Relaxed structures from a DFT study of the aqueous cleavage of the Si-O bond of SiF3-OSi(OH)2F (a cluster model of SiO2) by HF; 3 further explicit waters

They can include metastable forms and fragments. Learned potentials proposed many of the starting structures.

The reactants' complex (5 F, 9 H, 6 O and 2 Si atoms, singlet), relaxed in B3LYP-D4 in a continuum of water:
22
pbc="F F F"
O 0.791 -0.643 1.401
Si -0.46 -1.539 0.916
O -1.905 -0.841 1.001
F -0.55 -2.853 1.823
O -0.121 -2.089 -0.584
Si 0.015 -2.061 -2.159
F -0.616 -0.772 -2.825
F -0.768 -3.294 -2.781
F 1.508 -2.22 -2.655
F -2.31 1.219 -0.545
O 1.59 0.393 -1.143
O 0.365 1.837 2.318
O -0.19 2.232 -0.346
H 0.642 0.245 1.825
H -2.122 -0.062 0.421
H -1.328 1.707 -0.475
H 1.757 0.014 -0.259
H 2.459 0.65 -1.488
H -0.37 1.948 2.942
H 1.121 2.29 2.725
H 0.005 2.227 0.623
H 0.487 1.611 -0.736

The products' complex (5 F, 9 H, 6 O and 2 Si atoms, singlet), relaxed in B3LYP-D4 in a continuum of water:
22
pbc="F F F"
O -1.922 2.013 1.246
Si -0.473 2.224 0.555
O -0.465 2.01 -1.07
F -0.098 3.752 0.85
O 0.734 1.322 1.158
Si -0.934 -2.052 0.8
F -2.376 -2.613 1.306
F -1.663 -0.582 0.38
F -0.194 -3.489 1.25
F -0.008 -1.235 1.894
O 2.705 0.276 -0.623
O 0.656 -0.201 -2.034
O -0.415 -2.204 -0.783
H -2.293 1.117 1.148
H -1.101 2.483 -1.631
H 0.186 -0.991 -1.595
H 2.219 0.692 0.122
H 3.141 -0.505 -0.245
H 0.136 0.619 -1.788
H 1.555 -0.084 -1.522
H 0.095 -3.007 -0.973
H 0.516 0.453 1.555

An intermediate (5 F, 9 H, 6 O and 2 Si atoms, singlet), relaxed in B3LYP-D4 in a continuum of water:
22
pbc="F F F"
O -0.405 2.299 -0.649
Si -1.211 1.36 0.422
O -2.265 0.336 -0.25
F -2.112 2.322 1.338
O -0.068 0.644 1.288
Si 0.254 -0.471 2.461
F -0.347 -1.982 2.331
F 1.266 -0.095 3.679
F -1.064 -0.019 3.396
F 1.634 -1.006 1.566
O 1.807 1.162 -1.856
O 1.473 -1.187 -1.019
O -1.039 -1.751 -1.505
H -0.904 2.831 -1.29
H -1.902 -0.443 -0.741
H 1.56 -1.152 -0.024
H 2.629 1.549 -1.514
H 1.076 1.678 -1.441
H 1.637 -0.213 -1.375
H 0.513 -1.436 -1.227
H -1.299 -2.611 -1.133
H -1.231 -1.813 -2.456

An intermediate (5 F, 9 H, 6 O and 2 Si atoms, singlet), relaxed in B3LYP-D4 in a continuum of water:
22
pbc="F F F"
O 1.469 -2.543 1.263
Si 1.799 -1.29 0.279
O 1.581 -1.663 -1.31
F 3.369 -0.998 0.459
O 0.951 0.022 0.568
Si -0.538 0.488 1.264
F -0.737 -0.96 2.123
F -0.548 1.969 0.437
F 0.1 1.231 2.615
F -1.508 -0.175 0.008
O 0.32 2.072 -2.151
O -2.278 1.043 1.999
O -0.412 -0.307 -2.371
H 0.652 -2.438 1.785
H 1.963 -2.464 -1.703
H -0.995 -0.342 -1.564
H -0.189 2.705 -2.683
H 0.032 2.207 -1.22
H -3.035 0.484 1.751
H -2.299 1.129 2.968
H 0.386 -0.87 -2.127
H -0.084 0.7 -2.389

An intermediate (5 F, 9 H, 6 O and 2 Si atoms, singlet), relaxed in B3LYP-D4 in a continuum of water:
22
pbc="F F F"
O -1.447 -1.889 -0.302
Si -0.16 -1.745 0.644
O 1.035 -2.792 0.338
F -0.607 -2.122 2.136
O 0.37 -0.174 0.778
Si 1.417 0.767 -0.511
F 2.775 0.014 0.079
F 2.237 1.59 -1.694
F 1.487 2.01 0.593
F 1.016 -0.51 -1.523
O -0.185 1.565 -1.099
O -0.069 1.086 2.909
O -2.071 0.032 -2.088
H -1.703 -1.201 -0.969
H 1.443 -2.792 -0.542
H 0.2 0.338 1.677
H -0.92 1.004 -1.498
H 0.535 1.847 2.935
H -1.937 -0.21 -3.02
H 0.142 0.565 3.702
H -2.971 0.394 -2.037
H -0.586 2.224 -0.509
